Relaxed structures from a DFT study of N2 adsorbed on Rh(111) precovered with 7.0 Cl per nm²

They can include metastable forms and reference structures, such as a clean host or a free molecule. Learned potentials proposed many of the starting structures, and made any amorphous part.

A slab (Cl7N2Rh64), relaxed in rev-vdW-DF2 with the first 32 atoms held:
73
Lattice="10.7803 0 0 -5.3901 9.336 0 0 0 25" pbc="T T F"
Rh 0 1.556 6
Rh 2.695 1.556 6
Rh 5.39 1.556 6
Rh 8.085 1.556 6
Rh -1.347 3.89 6
Rh 1.347 3.89 6
Rh 4.043 3.89 6
Rh 6.738 3.89 6
Rh -2.695 6.224 6
Rh 0 6.224 6
Rh 2.695 6.224 6
Rh 5.39 6.224 6
Rh -4.043 8.558 6
Rh -1.348 8.558 6
Rh 1.348 8.558 6
Rh 4.043 8.558 6
Rh 1.347 0.778 8.2
Rh 4.043 0.778 8.2
Rh 6.738 0.778 8.2
Rh 9.433 0.778 8.2
Rh 0 3.112 8.2
Rh 2.695 3.112 8.2
Rh 5.39 3.112 8.2
Rh 8.085 3.112 8.2
Rh -1.347 5.446 8.2
Rh 1.347 5.446 8.2
Rh 4.043 5.446 8.2
Rh 6.738 5.446 8.2
Rh -2.695 7.78 8.2
Rh 0 7.78 8.2
Rh 2.695 7.78 8.2
Rh 5.39 7.78 8.2
Rh 2.691 0.009 10.37
Rh 5.37 0.012 10.395
Rh -1.352 2.343 10.372
Rh 1.327 2.346 10.4
Rh 4.033 2.333 10.37
Rh 6.744 2.333 10.375
Rh -0.01 4.668 10.372
Rh 2.704 4.663 10.372
Rh 5.385 4.678 10.375
Rh 8.063 4.681 10.401
Rh -1.343 6.997 10.375
Rh 1.344 7.011 10.364
Rh 4.026 7.011 10.407
Rh 6.726 7.001 10.375
Rh -5.382 9.331 10.372
Rh 2.685 9.335 10.364
Rh 5.375 1.536 12.546
Rh 8.075 1.559 12.518
Rh 4.029 3.898 12.521
Rh -0.007 6.231 12.518
Rh 2.692 6.247 12.537
Rh 4.022 8.549 12.537
Rh -4.056 8.566 12.521
Rh -1.337 8.581 12.546
Rh 0.009 1.577 12.551
Rh 2.662 1.575 12.565
Rh -1.382 3.91 12.571
Rh 1.334 3.872 12.551
Rh 6.746 3.907 12.551
Rh -2.706 6.208 12.551
Rh 1.316 8.576 12.56
Rh 5.349 6.248 12.668
Cl 9.395 0.739 14.391
Cl 5.346 3.13 14.393
Cl 1.362 5.499 14.391
Cl -2.734 7.809 14.393
N 5.235 6.313 14.607
Cl 2.091 1.905 14.763
Cl -1.862 4.186 14.796
Cl 0.756 8.898 14.764
N 5.126 6.376 15.715

A slab (Cl7N2Rh64), relaxed in rev-vdW-DF2 with the first 32 atoms held:
73
Lattice="10.7803 0 0 -5.3901 9.336 0 0 0 25" pbc="T T F"
Rh 0 1.556 6
Rh 2.695 1.556 6
Rh 5.39 1.556 6
Rh 8.085 1.556 6
Rh -1.347 3.89 6
Rh 1.347 3.89 6
Rh 4.043 3.89 6
Rh 6.738 3.89 6
Rh -2.695 6.224 6
Rh 0 6.224 6
Rh 2.695 6.224 6
Rh 5.39 6.224 6
Rh -4.043 8.558 6
Rh -1.348 8.558 6
Rh 1.348 8.558 6
Rh 4.043 8.558 6
Rh 1.347 0.778 8.2
Rh 4.043 0.778 8.2
Rh 6.738 0.778 8.2
Rh 9.433 0.778 8.2
Rh 0 3.112 8.2
Rh 2.695 3.112 8.2
Rh 5.39 3.112 8.2
Rh 8.085 3.112 8.2
Rh -1.347 5.446 8.2
Rh 1.347 5.446 8.2
Rh 4.043 5.446 8.2
Rh 6.738 5.446 8.2
Rh -2.695 7.78 8.2
Rh 0 7.78 8.2
Rh 2.695 7.78 8.2
Rh 5.39 7.78 8.2
Rh 2.692 0.007 10.368
Rh 8.081 0.015 10.368
Rh 10.76 0.001 10.371
Rh -1.343 2.346 10.404
Rh 1.35 2.333 10.367
Rh 4.036 2.331 10.364
Rh 6.726 2.339 10.381
Rh -2.697 4.67 10.379
Rh 0.001 4.661 10.376
Rh 2.698 4.685 10.37
Rh 5.394 4.656 10.403
Rh -4.036 7.013 10.377
Rh -1.364 7.003 10.406
Rh 1.334 6.995 10.373
Rh 4.054 6.998 10.37
Rh 0.009 9.324 10.369
Rh 5.386 1.535 12.537
Rh 2.692 1.558 12.505
Rh 1.362 3.903 12.54
Rh -0.009 6.221 12.549
Rh 2.705 6.22 12.526
Rh 5.398 6.222 12.543
Rh 1.337 8.55 12.524
Rh -4.067 8.571 12.547
Rh 4.034 8.573 12.523
Rh -0.017 1.553 12.557
Rh 8.078 1.563 12.553
Rh 6.713 3.845 12.565
Rh -1.297 3.894 12.561
Rh 4.043 3.911 12.556
Rh -2.726 6.27 12.566
Rh -1.337 8.549 12.553
Cl 2.682 7.782 14.408
Cl 0.81 0.525 14.521
Cl 4.49 0.473 14.513
Cl 2.735 3.648 14.511
Cl 6.627 6.149 14.548
Cl 7.51 2.663 14.555
Cl -0.681 5.175 14.554
N -1.497 7.507 17.127
N -2.547 7.838 17.156

A slab (Cl7N2Rh64), relaxed in rev-vdW-DF2 with the first 32 atoms held:
73
Lattice="10.7803 0 0 -5.3901 9.336 0 0 0 25" pbc="T T F"
Rh 0 1.556 6
Rh 2.695 1.556 6
Rh 5.39 1.556 6
Rh 8.085 1.556 6
Rh -1.347 3.89 6
Rh 1.347 3.89 6
Rh 4.043 3.89 6
Rh 6.738 3.89 6
Rh -2.695 6.224 6
Rh 0 6.224 6
Rh 2.695 6.224 6
Rh 5.39 6.224 6
Rh -4.043 8.558 6
Rh -1.348 8.558 6
Rh 1.348 8.558 6
Rh 4.043 8.558 6
Rh 1.347 0.778 8.2
Rh 4.043 0.778 8.2
Rh 6.738 0.778 8.2
Rh 9.433 0.778 8.2
Rh 0 3.112 8.2
Rh 2.695 3.112 8.2
Rh 5.39 3.112 8.2
Rh 8.085 3.112 8.2
Rh -1.347 5.446 8.2
Rh 1.347 5.446 8.2
Rh 4.043 5.446 8.2
Rh 6.738 5.446 8.2
Rh -2.695 7.78 8.2
Rh 0 7.78 8.2
Rh 2.695 7.78 8.2
Rh 5.39 7.78 8.2
Rh 5.389 0.017 10.374
Rh 8.076 0.005 10.399
Rh -1.34 2.325 10.367
Rh 1.342 2.343 10.366
Rh 4.028 2.333 10.365
Rh 6.736 2.337 10.359
Rh -0.015 4.674 10.37
Rh 2.709 4.673 10.367
Rh 5.402 4.67 10.393
Rh 8.072 4.683 10.368
Rh -1.347 6.998 10.392
Rh 1.351 7.014 10.362
Rh 4.035 7.001 10.412
Rh 6.728 7.008 10.422
Rh -2.694 9.324 10.374
Rh 5.379 9.317 10.373
Rh 8.09 1.542 12.534
Rh -0.002 1.564 12.525
Rh 2.687 1.57 12.52
Rh -1.336 3.89 12.527
Rh 1.333 3.882 12.525
Rh 4.031 3.882 12.535
Rh 6.744 3.915 12.519
Rh -0.019 6.212 12.525
Rh 2.701 6.225 12.532
Rh -4.04 8.54 12.546
Rh -1.332 8.568 12.546
Rh 5.356 1.585 12.552
Rh -2.69 6.244 12.588
Rh 1.333 8.601 12.566
Rh 4.006 8.568 12.572
Rh 5.377 6.225 12.681
Cl 1.343 0.805 14.397
Cl 8.151 3.087 14.388
Cl 1.384 5.369 14.406
Cl 4.614 2.794 14.547
Cl -0.018 8.671 14.53
N 5.214 6.096 14.624
Cl 3.54 8.821 14.8
Cl -2.467 6.395 14.854
N 5.08 5.977 15.722

A slab (Cl7N2Rh64), relaxed in rev-vdW-DF2 with the first 32 atoms held:
73
Lattice="10.7803 0 0 -5.3901 9.336 0 0 0 25" pbc="T T F"
Rh 0 1.556 6
Rh 2.695 1.556 6
Rh 5.39 1.556 6
Rh 8.085 1.556 6
Rh -1.347 3.89 6
Rh 1.347 3.89 6
Rh 4.043 3.89 6
Rh 6.738 3.89 6
Rh -2.695 6.224 6
Rh 0 6.224 6
Rh 2.695 6.224 6
Rh 5.39 6.224 6
Rh -4.043 8.558 6
Rh -1.348 8.558 6
Rh 1.348 8.558 6
Rh 4.043 8.558 6
Rh 1.347 0.778 8.2
Rh 4.043 0.778 8.2
Rh 6.738 0.778 8.2
Rh 9.433 0.778 8.2
Rh 0 3.112 8.2
Rh 2.695 3.112 8.2
Rh 5.39 3.112 8.2
Rh 8.085 3.112 8.2
Rh -1.347 5.446 8.2
Rh 1.347 5.446 8.2
Rh 4.043 5.446 8.2
Rh 6.738 5.446 8.2
Rh -2.695 7.78 8.2
Rh 0 7.78 8.2
Rh 2.695 7.78 8.2
Rh 5.39 7.78 8.2
Rh 2.69 0.002 10.358
Rh 8.082 0.015 10.367
Rh 10.76 0.002 10.369
Rh -1.341 2.347 10.405
Rh 1.356 2.33 10.385
Rh 4.038 2.334 10.357
Rh 6.727 2.34 10.378
Rh 0.002 4.659 10.377
Rh 2.697 4.684 10.37
Rh 5.392 4.658 10.403
Rh 8.083 4.669 10.379
Rh -4.037 7.013 10.378
Rh -1.364 7.002 10.404
Rh 1.334 6.994 10.374
Rh 4.052 6.999 10.372
Rh 0.01 9.324 10.368
Rh 5.395 1.546 12.524
Rh 2.696 1.554 12.507
Rh 2.701 6.22 12.525
Rh 5.397 6.224 12.544
Rh -1.343 8.537 12.542
Rh 1.334 8.552 12.53
Rh 4.032 8.578 12.521
Rh -0.011 1.557 12.563
Rh 8.073 1.567 12.553
Rh 6.714 3.849 12.563
Rh -1.298 3.893 12.561
Rh 1.368 3.897 12.553
Rh 4.034 3.914 12.563
Rh -0.013 6.224 12.55
Rh -2.729 6.269 12.566
Rh -4.077 8.579 12.555
Cl 4.142 0.666 14.416
Cl 2.648 7.803 14.409
Cl 2.728 3.903 14.548
Cl 0.607 0.45 14.552
Cl 7.443 2.633 14.557
Cl -0.72 5.183 14.551
Cl 6.625 6.155 14.55
N 0.719 8.913 17.093
N 6.655 0.477 17.417

A slab (Cl7N2Rh64), relaxed in rev-vdW-DF2 with the first 32 atoms held:
73
Lattice="10.7803 0 0 -5.3901 9.336 0 0 0 25" pbc="T T F"
Rh 0 1.556 6
Rh 2.695 1.556 6
Rh 5.39 1.556 6
Rh 8.085 1.556 6
Rh -1.347 3.89 6
Rh 1.347 3.89 6
Rh 4.043 3.89 6
Rh 6.738 3.89 6
Rh -2.695 6.224 6
Rh 0 6.224 6
Rh 2.695 6.224 6
Rh 5.39 6.224 6
Rh -4.043 8.558 6
Rh -1.348 8.558 6
Rh 1.348 8.558 6
Rh 4.043 8.558 6
Rh 1.347 0.778 8.2
Rh 4.043 0.778 8.2
Rh 6.738 0.778 8.2
Rh 9.433 0.778 8.2
Rh 0 3.112 8.2
Rh 2.695 3.112 8.2
Rh 5.39 3.112 8.2
Rh 8.085 3.112 8.2
Rh -1.347 5.446 8.2
Rh 1.347 5.446 8.2
Rh 4.043 5.446 8.2
Rh 6.738 5.446 8.2
Rh -2.695 7.78 8.2
Rh 0 7.78 8.2
Rh 2.695 7.78 8.2
Rh 5.39 7.78 8.2
Rh 1.345 2.346 10.377
Rh 4.039 2.316 10.395
Rh 6.736 2.347 10.377
Rh 9.43 2.32 10.404
Rh -2.694 4.664 10.373
Rh -0.009 4.664 10.374
Rh 2.696 4.666 10.369
Rh 5.382 4.666 10.369
Rh -4.042 7.009 10.379
Rh -1.351 6.982 10.398
Rh 1.343 7.01 10.38
Rh 4.04 6.985 10.392
Rh -2.694 9.334 10.372
Rh -0.008 9.333 10.372
Rh 2.696 9.333 10.364
Rh 5.382 9.333 10.363
Rh -0.023 1.547 12.535
Rh 5.364 1.558 12.547
Rh 8.099 1.554 12.533
Rh 1.345 3.878 12.526
Rh 6.735 3.879 12.527
Rh -0.024 6.226 12.545
Rh 2.718 6.23 12.548
Rh 5.36 6.225 12.543
Rh -4.048 8.552 12.522
Rh 1.347 8.552 12.524
Rh 2.716 1.562 12.555
Rh 4.043 3.861 12.555
Rh -2.68 6.231 12.552
Rh -1.347 8.527 12.564
Rh 4.043 8.531 12.554
Rh -1.347 3.85 12.666
Cl 1.277 0.774 14.393
Cl 6.778 0.785 14.39
Cl 1.34 5.418 14.394
Cl 6.713 5.413 14.395
N -1.362 3.734 14.605
Cl 4.003 3.201 14.754
Cl 4.008 7.892 14.76
Cl -1.378 7.976 14.789
N -1.368 3.617 15.714
